Relaxed crystal structures

Ba3Zr2S7 (Cmcm), relaxed in r2SCAN+rVV10:
{"group": "Cmcm", "cell": {"a": 3.951, "b": 12.654, "c": 25.445}, "sites": [["Ba", "4c", 0, 0.3668, 0.25], ["Ba", "8f", 0, 0.8477, 0.0643], ["Zr", "8f", 0, 0.1094, 0.1527], ["S", "4c", 0, 0.0567, 0.25], ["S", "8f", 0, 0.7365, 0.1734], ["S", "8f", 0, 0.4761, 0.1364], ["S", "8f", 0, 0.1578, 0.0571]]}

Ba3Zr2S7 (Cmcm), relaxed in r2SCAN+rVV10:
{"group": "Cmcm", "cell": {"a": 3.912, "b": 12.733, "c": 24.472}, "sites": [["Ba", "4c", 0, 0.615, 0.25], ["Ba", "8f", 0, 0.1034, 0.055], ["Zr", "8f", 0, 0.3577, 0.1489], ["S", "4c", 0, 0.3061, 0.25], ["S", "8f", 0, 0.9865, 0.1685], ["S", "8f", 0, 0.7244, 0.1334], ["S", "8f", 0, 0.3959, 0.048]]}

Ba3Zr2S7 (P21/m), relaxed in r2SCAN+rVV10:
{"group": "P2_1/m", "cell": {"a": 8.676, "b": 6.997, "c": 11.21, "beta": 111.64}, "sites": [["Ba", "2e", 0.3404, 0.75, 0.069], ["Ba", "2e", 0.3576, 0.75, 0.6241], ["Ba", "2e", 0.9342, 0.75, 0.2301], ["Zr", "2e", 0.159, 0.25, 0.1571], ["Zr", "2e", 0.1663, 0.25, 0.4488], ["S", "2a", 0, 0, 0], ["S", "2c", 0, 0, 0.5], ["S", "2e", 0.3899, 0.25, 0.0706], ["S", "2e", 0.3628, 0.25, 0.6702], ["S", "2e", 0.896, 0.25, 0.2227], ["S", "4f", 0.2849, 0.0038, 0.335]]}

Ba3Zr2S7 (C2/m), relaxed in r2SCAN+rVV10:
{"group": "C2/m", "cell": {"a": 15.858, "b": 6.971, "c": 12.298, "beta": 110.5}, "sites": [["Ba", "4i", 0.1412, 0.5, -0.0008], ["Ba", "4i", 0.9369, 0, 0.2948], ["Ba", "4i", 0.226, 0, 0.3187], ["Zr", "2a", 0, 0, 0], ["Zr", "2d", 0, 0.5, 0.5], ["Zr", "4i", 0.0964, 0.5, 0.3057], ["S", "8j", 0.0398, 0.2481, 0.1548], ["S", "8j", 0.108, 0.2519, 0.4633], ["S", "4i", 0.164, 0, 0.0039], ["S", "4i", 0.9112, 0.5, 0.2835], ["S", "4i", 0.2409, 0.5, 0.2842]]}

Ba3Zr2S7 (C2), relaxed in r2SCAN+rVV10:
{"group": "C2", "cell": {"a": 13.2, "b": 11.957, "c": 13.717, "beta": 118.13}, "sites": [["Ba", "2b", 0, 0.5, 0.5], ["Ba", "2a", 0, 0.3185, 0], ["Ba", "2b", 0, 0.8619, 0.5], ["Ba", "4c", 0.716, 0.3058, 0.2389], ["Ba", "4c", 0.866, 0.6638, 0.1324], ["Ba", "4c", 0.6108, 0.657, 0.3687], ["Zr", "4c", 0.9232, -0.0086, 0.0621], ["Zr", "4c", 0.79, -0.0085, 0.2035], ["Zr", "4c", 0.6502, -0.0089, 0.3459], ["S", "2a", 0, 0.8194, 0], ["S", "4c", 0.1308, 0.0738, 0.1301], ["S", "4c", 0.8569, 0.1602, 0.1251], ["S", "4c", 0.9897, 0.9108, 0.2525], ["S", "4c", 0.7311, 0.9069, 0.0082], ["S", "4c", 0.7464, 0.8201, 0.2826], ["S", "4c", 0.859, 0.093, 0.3858], ["S", "4c", 0.5921, 0.0601, 0.1413], ["S", "4c", 0.5906, 0.1697, 0.3906], ["S", "4c", 0.7382, 0.9168, 0.5344], ["S", "4c", 0.4648, 0.8976, 0.2815]]}

Ba3Zr2S7 (Pnma), relaxed in r2SCAN+rVV10:
{"group": "Pnma", "cell": {"a": 16.127, "b": 6.991, "c": 11.23}, "sites": [["Ba", "4c", 0.4226, 0.75, 0.1131], ["Ba", "4c", 0.4281, 0.75, 0.6624], ["Ba", "4c", 0.2189, 0.75, 0.3949], ["Zr", "4c", 0.3307, 0.25, 0.2525], ["Zr", "4c", 0.3316, 0.25, 0.5421], ["S", "8d", 0.256, 0.0005, 0.1392], ["S", "4c", 0.4499, 0.25, 0.106], ["S", "4c", 0.4274, 0.25, 0.7094], ["S", "4c", 0.1984, 0.25, 0.3883], ["S", "8d", 0.393, 0.0038, 0.399]]}
